Relaxed surfaces of MgN2Be8C3 (I-4m2)

Miller indices refer to the conventional cell with roughly a = 3.0 Å, c = 22.4 Å. A slab's termination, or an adsorbate's site, needn't be the most stable one. Unless it was free, the lattice is the bulk crystal's, which may come from another functional.

A (105) slab (40 Be, 15 C, 5 Mg and 10 N atoms), relaxed in r2SCAN with the first 23 atoms held:
70
Lattice="3.0412 0 0 -1.5206 13.5514 0 0 0 25.7878" pbc="T T F"
Be 1.521 1.303 10.867
Be 0 9.604 10.982
Be 1.521 12.282 10.96
Be 1.521 7.031 11.075
Be 0 0.561 12.201
Mg 1.521 3.314 12.23
Be 0 11.393 12.195
Be 0 6.067 12.259
Be 1.521 8.786 12.264
N 1.521 1.247 12.666
C 1.521 12.306 12.813
C 1.521 7.021 12.905
C 0 9.663 12.859
N 0 4.527 13.052
Be 0 13.148 13.384
Be 0 7.897 13.499
Be 1.521 10.576 13.478
Be 1.521 5.325 13.593
Mg 1.521 1.608 14.747
Be 0 9.687 14.712
Be 1.521 12.406 14.718
Be 0 4.361 14.776
Be 1.521 7.08 14.782
Be 1.521 1.278 7.244
Mg 1.521 6.632 7.327
Be 1.521 12.226 7.297
Be 0 3.997 7.371
Be 0 9.609 7.354
C 0 2.177 7.727
N 1.521 4.644 7.695
C 1.521 10.456 7.784
C 0 13.092 7.752
N 0 7.973 7.916
Be 1.521 2.984 8.346
Be 0 0.448 8.402
Be 0 11.366 8.432
Be 1.521 8.759 8.498
Be 0 2.253 9.703
Be 0 7.784 9.743
Be 0 13.115 9.682
Mg 1.521 4.981 9.786
Be 1.521 10.5 9.75
N 1.521 2.934 10.152
C 0 0.458 10.265
C 1.521 8.723 10.331
C 0 11.368 10.302
N 0 6.243 10.51
N 0 13.089 15.148
C 1.521 10.583 15.274
C 1.521 5.331 15.404
C 0 7.955 15.358
N 0 2.843 15.537
Be 0 11.465 15.879
Be 0 6.205 16.01
Be 1.521 8.883 15.988
Be 1.521 3.629 16.092
Be 1.521 10.75 17.211
Be 0 2.66 17.284
Be 1.521 5.377 17.327
Be 0 7.992 17.266
Mg 0 13.37 17.531
N 0 11.339 17.587
C 1.521 3.646 17.936
C 0 6.259 17.919
C 1.521 8.887 17.865
N 0 1.194 18.132
Be 0 9.812 18.231
Be 0 4.485 18.39
Be 1.521 7.159 18.391
Be 1.521 1.94 18.504

A (001) slab (16 Be, 6 C, 2 Mg and 4 N atoms), relaxed in r2SCAN:
28
Lattice="4.3009 0 0 0 4.3009 0 0 0 25.5377" pbc="T T F"
Mg 0 0 7.313
N 1.039 1.039 8.68
N 3.262 3.262 8.68
Be 0 2.15 9.445
Be 2.15 2.15 9.38
Be 2.15 0 9.45
Be 0 0 9.641
C 3.217 1.083 10.626
C 1.084 3.218 10.626
Be 0 0 11.718
Be 2.15 0 11.673
Be 0 2.15 11.656
Be 2.15 2.15 11.654
C 1.073 1.075 12.769
C 3.228 3.226 12.769
Be 0 2.15 13.82
Be 0 0 13.882
Be 2.15 0 13.883
Be 2.15 2.15 13.865
C 3.217 1.068 14.912
C 1.084 3.233 14.912
Be 0 2.15 15.897
Be 0 0 16.092
Be 2.15 2.15 16.087
Be 2.15 0 16.157
N 1.039 1.112 16.858
N 3.262 3.189 16.858
Mg 0 2.15 18.225

A (107) slab (40 Be, 15 C, 5 Mg and 10 N atoms), relaxed in r2SCAN with the first 25 atoms held:
70
Lattice="3.0412 0 0 -1.5206 15.464 0 0 0 25.4072" pbc="T T F"
Be 0 9.313 10.888
C 1.521 13.774 10.929
Mg 1.521 2.904 11.095
N 1.521 0.794 11.189
Be 1.521 11.959 11.302
Be 0 5.616 11.572
Be 0 14.512 11.629
Be 1.521 8.297 12.02
N 0 3.968 12.104
C 1.521 6.451 12.365
Be 0 10.881 12.376
C 0 9.066 12.75
Be 1.521 4.667 12.768
Be 1.521 13.563 12.824
Be 0 7.22 13.094
C 1.521 11.681 13.135
Mg 1.521 0.811 13.301
N 0 14.165 13.395
Be 1.521 9.866 13.509
Be 0 3.523 13.778
Be 0 12.419 13.835
Be 1.521 6.204 14.226
N 0 1.874 14.31
C 1.521 4.358 14.571
Be 0 8.788 14.582
Be 0 9.879 7.424
N 0 8.255 7.667
Be 1.521 12.512 7.682
Be 1.521 8.567 7.87
C 1.521 10.747 7.898
Be 0 15.089 8.064
C 0 13.318 8.306
Be 0 2.294 8.595
C 0 0.441 8.687
Be 0 11.48 8.657
N 1.521 2.89 9
Mg 1.521 4.936 8.987
Be 1.521 14.083 9.071
Be 0 7.814 9.276
Be 1.521 1.138 9.406
Be 1.521 10.311 9.718
N 0 6.049 9.865
C 1.521 8.546 10.197
Be 0 12.98 10.173
Be 1.521 6.806 10.512
C 0 11.169 10.536
Be 0 0.199 10.635
Be 1.521 2.571 14.967
C 0 6.967 14.964
Be 1.521 11.463 15.045
Be 0 5.13 15.303
C 1.521 9.571 15.308
N 0 12.05 15.62
Mg 0 14.157 15.598
Be 1.521 7.776 15.721
Be 0 1.441 15.994
Be 0 10.321 16.029
Be 1.521 4.097 16.467
N 1.521 15.299 16.558
C 1.521 2.286 16.805
Be 0 6.683 16.834
Be 1.521 0.508 17.072
C 0 4.871 17.206
Be 1.521 9.396 17.227
Be 0 3.047 17.389
C 1.521 7.474 17.585
N 0 9.93 17.701
Be 1.521 5.677 17.817
Mg 0 11.944 17.85
Be 0 8.316 18.103

A (107) slab (40 Be, 15 C, 5 Mg and 10 N atoms), relaxed in r2SCAN with the first 25 atoms held:
70
Lattice="3.0412 0 0 -1.5206 15.464 0 0 0 25.4072" pbc="T T F"
Be 0 9.313 10.888
C 1.521 13.774 10.929
Mg 1.521 2.904 11.095
N 1.521 0.794 11.189
Be 1.521 11.959 11.302
Be 0 5.616 11.572
Be 0 14.512 11.629
Be 1.521 8.297 12.02
N 0 3.968 12.104
C 1.521 6.451 12.365
Be 0 10.881 12.376
C 0 9.066 12.75
Be 1.521 4.667 12.768
Be 1.521 13.563 12.824
Be 0 7.22 13.094
C 1.521 11.681 13.135
Mg 1.521 0.811 13.301
N 0 14.165 13.395
Be 1.521 9.866 13.509
Be 0 3.523 13.778
Be 0 12.419 13.835
Be 1.521 6.204 14.226
N 0 1.874 14.31
C 1.521 4.358 14.571
Be 0 8.788 14.582
Be 1.521 8.384 7.546
Be 0 9.876 7.5
N 0 8.202 7.59
Be 1.521 12.52 7.684
C 1.521 10.752 7.902
Be 0 15.09 8.065
C 0 13.321 8.308
Be 0 2.289 8.596
C 0 0.44 8.687
Be 0 11.486 8.666
N 1.521 2.884 9.001
Mg 1.521 4.924 9.008
Be 1.521 14.081 9.072
Be 0 7.845 9.268
Be 1.521 1.134 9.409
Be 1.521 10.303 9.714
N 0 6.054 9.855
C 1.521 8.548 10.207
Be 0 12.983 10.18
Be 1.521 6.813 10.505
C 0 11.173 10.544
Be 0 0.197 10.638
Be 1.521 2.573 14.966
C 0 6.967 14.961
Be 1.521 11.462 15.044
Be 0 5.128 15.299
C 1.521 9.573 15.306
N 0 12.053 15.623
Mg 0 14.163 15.59
Be 1.521 7.769 15.714
Be 0 1.444 15.995
Be 0 10.31 16.021
Be 1.521 4.101 16.466
N 1.521 15.297 16.56
C 1.521 2.285 16.805
Be 0 6.685 16.832
Be 1.521 0.509 17.072
C 0 4.872 17.205
Be 1.521 9.395 17.231
Be 0 3.049 17.388
C 1.521 7.477 17.583
N 0 9.932 17.699
Be 1.521 5.676 17.814
Mg 0 11.942 17.818
Be 0 8.309 18.099

A (103) slab (32 Be, 12 C, 4 Mg and 8 N atoms), relaxed in r2SCAN with the first 22 atoms held:
56
Lattice="3.0412 0 0 -1.5206 12.1097 0 0 0 25.8435" pbc="T T F"
Be 1.521 1.31 10.81
Be 0 5.974 11.065
N 0 10.031 11.073
N 1.521 6.742 11.377
Be 1.521 10.924 11.436
Be 1.521 3.313 11.625
C 0 4.334 12.04
Be 0 0.777 12.235
Be 1.521 5.276 12.423
C 1.521 1.759 12.634
Be 0 10.226 12.794
Be 0 2.78 13.049
C 1.521 11.293 13.228
Mg 1.521 7.527 13.338
Be 1.521 0.165 13.627
Be 0 4.828 13.882
N 0 8.885 13.89
N 1.521 5.596 14.194
Be 1.521 9.778 14.253
Be 1.521 2.168 14.442
C 0 3.188 14.857
Be 1.521 11.741 15.052
Be 1.521 0.478 7.258
C 0 1.406 7.576
Mg 1.521 9.733 7.842
Be 1.521 2.303 7.94
N 0 11.127 8.196
Be 0 7.2 8.449
N 1.521 7.889 8.633
Be 1.521 12.032 8.591
Be 1.521 4.582 8.9
C 0 5.505 9.189
Be 0 1.922 9.372
Be 1.521 6.444 9.63
C 1.521 2.944 9.695
Be 0 11.365 9.989
Be 0 3.933 10.205
C 0 0.323 10.385
Mg 1.521 8.662 10.611
Be 1.521 4.14 15.244
C 1.521 0.616 15.416
Be 0 9.09 15.63
Be 0 1.66 15.866
C 1.521 10.147 16.092
Mg 1.521 6.317 16.384
Be 0 11.157 16.475
Be 0 3.738 16.703
N 0 7.784 16.71
N 1.521 4.398 16.931
Be 1.521 8.534 16.936
Be 1.521 1.077 17.29
C 0 2.084 17.692
Be 1.521 3.049 17.878
Be 1.521 10.8 17.9
C 0 11.654 18.244
Be 0 0.523 18.603
